Relaxed structures: Fm-3m NbN(100) on Pnma YCuS2(100)

10 cells of NbN(100) on 4 of YCuS2(100), with [011] along [001]; the film is strained by +1.0% and +0.0% in the plane and +0.1% along its normal. The learned potential PET-MAD placed the film on the substrate, for up to three pairs of terminations. DFT then relaxed up to 6 Å on each side of the interface, with the rest of the substrate held and the rest of the film rigid, and the same atoms of each slab alone.

The interface (24 Cu, 60 N, 60 Nb, 48 S and 24 Y atoms), relaxed in r2SCAN+rVV10:
216
Lattice="0 6.2292 0 -15.7203 0 0 0 0 46.08" pbc="T T F"
S -12.77 4.713 7
S -8.839 4.713 7
S -4.909 4.713 7
S -0.979 4.713 7
Y -14.735 6.043 8.056
Y -10.805 6.043 8.056
Y -6.875 6.043 8.056
Y -2.945 6.043 8.056
Cu -12.76 3.857 9.105
Cu -8.83 3.857 9.105
Cu -4.9 3.857 9.105
Cu -0.97 3.857 9.105
S -12.773 1.51 9.208
S -8.843 1.51 9.208
S -4.913 1.51 9.208
S -0.983 1.51 9.208
Cu -14.737 2.311 10.332
Cu -10.807 2.311 10.332
Cu -6.877 2.311 10.332
Cu -2.947 2.311 10.332
S -14.735 4.642 10.318
S -10.805 4.642 10.318
S -6.875 4.642 10.318
S -2.945 4.642 10.318
Y -12.772 6.207 11.541
Y -8.842 6.207 11.541
Y -4.912 6.207 11.541
Y -0.982 6.207 11.541
S -14.738 1.491 12.473
S -10.808 1.491 12.473
S -6.878 1.491 12.473
S -2.948 1.491 12.473
S -12.773 4.606 13.704
S -8.843 4.606 13.704
S -4.913 4.606 13.704
S -0.983 4.606 13.704
Y -14.738 3.086 14.645
Y -10.808 3.086 14.645
Y -6.878 3.086 14.645
Y -2.948 3.086 14.645
Cu -12.773 5.463 15.82
Cu -8.843 5.463 15.82
Cu -4.913 5.463 15.82
Cu -0.983 5.463 15.82
S -12.773 1.57 15.924
S -8.843 1.57 15.924
S -4.913 1.57 15.924
S -0.983 1.57 15.924
S -14.738 4.659 16.952
S -10.808 4.659 16.952
S -6.878 4.659 16.952
S -2.948 4.659 16.952
Cu -14.738 0.766 17.056
Cu -10.808 0.766 17.056
Cu -6.878 0.766 17.056
Cu -2.948 0.766 17.056
Y -12.773 3.143 18.232
Y -8.843 3.143 18.232
Y -4.913 3.143 18.232
Y -0.983 3.143 18.232
S -14.738 1.623 19.172
S -10.808 1.623 19.172
S -6.878 1.623 19.172
S -2.948 1.623 19.172
S -12.773 4.738 20.403
S -8.843 4.738 20.403
S -4.913 4.738 20.403
S -0.983 4.738 20.403
Y -14.725 0.037 21.342
Y -10.812 0.037 21.322
Y -6.896 0.03 21.326
Y -2.937 0.023 21.358
S -12.766 1.562 22.514
S -8.852 1.562 22.505
Cu -12.77 3.94 22.523
Cu -8.841 3.935 22.519
Cu -1.037 3.92 22.534
Cu -4.874 3.951 22.549
S -4.911 1.589 22.587
S -0.982 1.558 22.64
Cu -10.809 2.459 23.321
Cu -14.711 2.484 23.374
Cu -6.912 2.461 23.406
Cu -2.953 2.431 23.632
S -14.704 4.785 23.717
S -10.808 4.769 23.67
S -6.91 4.771 23.704
S -2.94 4.771 23.751
Y -5.034 0.129 24.891
Y -12.671 0.031 25.095
Y -8.948 0.052 25.062
Y -0.801 0.103 25.059
S -10.819 1.836 25.531
S -14.542 1.81 25.571
S -7.033 1.763 25.584
S -2.954 1.551 25.74
N -9.229 5.856 27.431
N -12.474 5.869 27.479
N -0.015 5.947 27.627
N -6.041 5.954 27.725
N -3.015 5.802 27.842
Nb -14.09 1.168 27.99
Nb -10.835 1.225 27.965
Nb -7.649 1.17 28.018
Nb -10.837 4.431 28.024
Nb -4.39 1.245 28.127
Nb -1.656 1.255 28.118
N -15.643 2.834 28.149
N -12.457 2.82 28.071
N -9.262 2.826 28.064
Nb -14.088 4.429 28.099
Nb -7.679 4.431 28.126
N -6.108 2.848 28.17
N -3.022 2.937 28.188
Nb -4.623 4.429 28.188
Nb -1.403 4.415 28.173
Nb -12.458 5.956 29.892
Nb -9.291 5.962 29.926
Nb -15.545 5.89 29.997
Nb -6.201 5.875 30.042
N -10.875 4.458 30.129
Nb -3.005 6.094 30.106
N -10.882 1.127 30.21
N -13.999 1.296 30.167
N -7.739 1.298 30.186
N -4.728 1.299 30.242
N -1.283 1.295 30.243
Nb -12.275 2.771 30.166
Nb -9.468 2.766 30.187
N -7.874 4.349 30.213
N -13.879 4.357 30.197
N -4.471 4.432 30.229
N -1.538 4.437 30.221
Nb -2.998 2.732 30.309
Nb -15.575 3.007 30.279
Nb -6.167 3.018 30.293
N -12.367 5.881 32.237
N -9.379 5.886 32.234
N -3.001 5.867 32.329
N -15.633 6.075 32.257
N -6.084 6.073 32.285
Nb -4.395 1.334 32.419
Nb -1.61 1.331 32.42
Nb -10.874 1.351 32.434
N -15.558 2.735 32.446
N -12.59 2.812 32.369
N -9.147 2.807 32.378
N -3 3.056 32.45
Nb -10.869 4.226 32.387
Nb -14.101 4.466 32.43
Nb -7.644 4.473 32.432
Nb -4.726 4.463 32.438
Nb -1.264 4.462 32.434
Nb -13.961 1.091 32.451
Nb -7.766 1.08 32.456
N -6.176 2.743 32.453
N -14.014 1.273 34.569
N -10.869 1.273 34.569
N -7.725 1.273 34.569
N -4.581 1.273 34.569
N -1.437 1.273 34.569
Nb -15.586 2.83 34.569
Nb -12.441 2.83 34.569
Nb -9.297 2.83 34.569
Nb -6.153 2.83 34.569
Nb -3.009 2.83 34.569
N -14.014 4.387 34.569
N -10.869 4.387 34.569
N -7.725 4.387 34.569
N -4.581 4.387 34.569
N -1.437 4.387 34.569
Nb -15.586 5.945 34.569
Nb -12.441 5.945 34.569
Nb -9.297 5.945 34.569
Nb -6.153 5.945 34.569
Nb -3.009 5.945 34.569
N -15.584 2.832 36.731
N -12.44 2.832 36.731
N -9.296 2.832 36.731
N -6.152 2.832 36.731
N -3.008 2.832 36.731
N -15.584 5.947 36.731
N -12.44 5.947 36.731
N -9.296 5.947 36.731
N -6.152 5.947 36.731
N -3.008 5.947 36.731
Nb -14.012 1.274 36.913
Nb -10.868 1.274 36.913
Nb -7.724 1.274 36.913
Nb -4.58 1.274 36.913
Nb -1.436 1.274 36.913
Nb -14.012 4.389 36.913
Nb -10.868 4.389 36.913
Nb -7.724 4.389 36.913
Nb -4.58 4.389 36.913
Nb -1.436 4.389 36.913
Nb -15.581 2.831 38.834
Nb -12.437 2.831 38.834
Nb -9.293 2.831 38.834
Nb -6.149 2.831 38.834
Nb -3.004 2.831 38.834
Nb -15.581 5.946 38.834
Nb -12.437 5.946 38.834
Nb -9.293 5.946 38.834
Nb -6.149 5.946 38.834
Nb -3.004 5.946 38.834
N -14.006 1.275 39.107
N -10.862 1.275 39.107
N -7.718 1.275 39.107
N -4.574 1.275 39.107
N -1.43 1.275 39.107
N -14.006 4.39 39.107
N -10.862 4.39 39.107
N -7.718 4.39 39.107
N -4.574 4.39 39.107
N -1.43 4.39 39.107

The strained slab of Fm-3m NbN(100) alone (60 N and 60 Nb atoms), relaxed in r2SCAN+rVV10:
120
Lattice="0 6.2292 0 -15.7203 0 0 0 0 25.6" pbc="T T F"
N -15.627 2.923 7.134
N -9.313 2.936 7.136
N -6.222 2.924 7.095
N -3.029 2.891 7.095
N -15.618 5.991 7.121
N -9.363 6.009 7.128
N -6.165 6.032 7.086
N -3.058 6.058 7.146
N -12.495 2.864 7.151
N -12.486 6.024 7.23
Nb -7.77 1.337 7.439
Nb -4.646 1.399 7.408
Nb -7.751 4.528 7.413
Nb -4.599 4.453 7.437
Nb -1.507 4.489 7.444
Nb -14.105 1.336 7.478
Nb -10.856 1.381 7.469
Nb -1.419 1.359 7.453
Nb -14.042 4.434 7.477
Nb -10.957 4.429 7.475
Nb -15.611 2.71 9.437
Nb -9.412 2.903 9.4
Nb -6.077 2.964 9.383
Nb -3.131 3.036 9.387
Nb -3.01 5.898 9.41
Nb -15.66 6.125 9.438
Nb -9.214 6.144 9.436
Nb -6.319 6.156 9.372
N -13.903 1.327 9.547
N -10.974 1.31 9.533
N -4.576 1.327 9.483
N -1.633 1.373 9.536
N -7.732 1.564 9.543
Nb -12.438 3.02 9.472
N -14.19 4.43 9.534
N -1.37 4.414 9.517
N -7.765 4.451 9.484
Nb -12.485 5.851 9.487
N -10.772 4.563 9.561
N -4.71 4.615 9.554
N -6.187 0.048 11.604
N -6.179 2.885 11.639
N -9.191 3.033 11.622
N -3.17 3.086 11.613
N -3.055 5.992 11.649
N -15.568 2.87 11.667
N -12.563 2.881 11.681
Nb -14.077 4.607 11.747
N -12.32 6.019 11.687
N -9.337 5.989 11.66
N -0.079 6.043 11.653
Nb -14.064 1.135 11.751
Nb -7.863 1.397 11.774
Nb -4.49 1.443 11.771
Nb -10.791 1.469 11.753
Nb -1.633 1.476 11.772
Nb -10.875 4.294 11.76
Nb -1.489 4.353 11.755
Nb -7.562 4.587 11.766
Nb -4.83 4.617 11.789
N -14.04 1.341 13.884
N -10.896 1.341 13.884
N -7.752 1.341 13.884
N -4.607 1.341 13.884
N -1.463 1.341 13.884
Nb -15.612 2.898 13.884
Nb -12.468 2.898 13.884
Nb -9.324 2.898 13.884
Nb -6.179 2.898 13.884
Nb -3.035 2.898 13.884
N -14.04 4.455 13.884
N -10.896 4.455 13.884
N -7.752 4.455 13.884
N -4.607 4.455 13.884
N -1.463 4.455 13.884
Nb -15.612 6.013 13.884
Nb -12.468 6.013 13.884
Nb -9.324 6.013 13.884
Nb -6.179 6.013 13.884
Nb -3.035 6.013 13.884
N -15.61 2.9 16.046
N -12.466 2.9 16.046
N -9.322 2.9 16.046
N -6.178 2.9 16.046
N -3.034 2.9 16.046
N -15.61 6.014 16.046
N -12.466 6.014 16.046
N -9.322 6.014 16.046
N -6.178 6.014 16.046
N -3.034 6.014 16.046
Nb -14.038 1.342 16.228
Nb -10.894 1.342 16.228
Nb -7.75 1.342 16.228
Nb -4.606 1.342 16.228
Nb -1.462 1.342 16.228
Nb -14.038 4.456 16.228
Nb -10.894 4.456 16.228
Nb -7.75 4.456 16.228
Nb -4.606 4.456 16.228
Nb -1.462 4.456 16.228
Nb -15.607 2.899 18.149
Nb -12.463 2.899 18.149
Nb -9.319 2.899 18.149
Nb -6.175 2.899 18.149
Nb -3.031 2.899 18.149
Nb -15.607 6.014 18.149
Nb -12.463 6.014 18.149
Nb -9.319 6.014 18.149
Nb -6.175 6.014 18.149
Nb -3.031 6.014 18.149
N -14.032 1.343 18.422
N -10.888 1.343 18.422
N -7.744 1.343 18.422
N -4.6 1.343 18.422
N -1.456 1.343 18.422
N -14.032 4.458 18.422
N -10.888 4.458 18.422
N -7.744 4.458 18.422
N -4.6 4.458 18.422
N -1.456 4.458 18.422
